Computed properties of Cu4MnHgGe2Te8 (Amm2)

This crystal was derived from Cu2HgGeTe4 (I-42m; itself a constructed crystal) by replacing 50% of the Hg by Mn in an ordered pattern.

The geometry is from r2SCAN (VASP, 500 eV cutoff) under symmetry constraints. Values from PBEsol (VASP) and the machine-learned potential SevenNet-0 follow a separate relaxation.

Computing times, on virtual CPUs of a shared Intel Xeon server
Method | k-points | One run
r2SCAN (VASP) | 5×5×4 | not given
r2SCAN (GPAW) | 5×5×4 | 18 min on 8 CPUs
PBEsol (VASP) | 5×5×4 | not given
HSE06 (VASP) | 3×3×2 | not given
SevenNet-0 | n/a | under 1 s on 1 CPU
PBEsol+DMFT (w2dynamics) | 6×6×4 | not given
One run is the wall time to compute the 16-atom cell from scratch, at fixed geometry with those k-points, plus any analysis of its bands, orbitals and charges, which differs between methods. DMFT's k-points and times are for primitive cells, which can have fewer atoms, and one run covers its bands and all the iterations of its loop.

The formation energy's elemental references include antiferromagnetic fcc Mn. The density of states is a broadened average over interpolated bands, and can be 20% or more from the value at the Fermi level itself. The spins were started parallel, and another order may lie lower.

The crystal is orthorhombic (Amm2). Its primitive cell in extended XYZ format, in Å:
16
Lattice="-3.073 3.073 5.9853 3.073 -3.073 5.9853 6.1507 6.1507 0" pbc="T T T"
Cu 3.056 -0.001 2.993
Cu 3.095 6.152 2.993
Cu -0.001 3.056 2.993
Cu 6.152 3.095 2.993
Ge 0 0 5.996
Ge 3.075 3.075 11.956
Te 1.485 -1.485 4.393
Te 1.457 4.694 4.316
Te 1.585 1.585 1.597
Te 4.702 4.702 7.646
Te -1.485 1.485 4.393
Te 4.694 1.457 4.316
Te 1.449 1.449 7.646
Te 4.566 4.566 1.597
Mn 0 0 11.97
Hg 3.075 3.075 5.992

Property | Method and value
Formation energy (eV/atom) | r2SCAN gives −0.195, PBEsol gives −0.055, SevenNet-0 gives −0.148
Spin moment per atom (μB) | r2SCAN gives 0.31, PBEsol gives 0.29
Volume per atom (Å³) | r2SCAN gives 28.28, PBEsol gives 27.43, SevenNet-0 gives 28.91
Bulk modulus (GPa) | SevenNet-0 gives 50
Density of states within 0.4 eV of E_F (states/eV per atom) | r2SCAN gives 0.12, PBEsol gives 0.24

It has no band gap in r2SCAN, and the states at the Fermi level are mainly Te p and Cu d. Dynamical mean-field theory (PBEsol+DMFT in w2dynamics; U = 6 eV and J = 0.76 eV on Mn d; a static U of 2 eV on Te p) describes the paramagnet at 600 K. Such results depend on U and J, and some true Mott insulators stay metals. The paramagnet is a bad metal with frozen moments, and no quasiparticles at the Fermi level. It has unscreened d moments of up to 4.3 μB.

At 0 K, SevenNet-0 finds no imaginary vibration at the zone centre.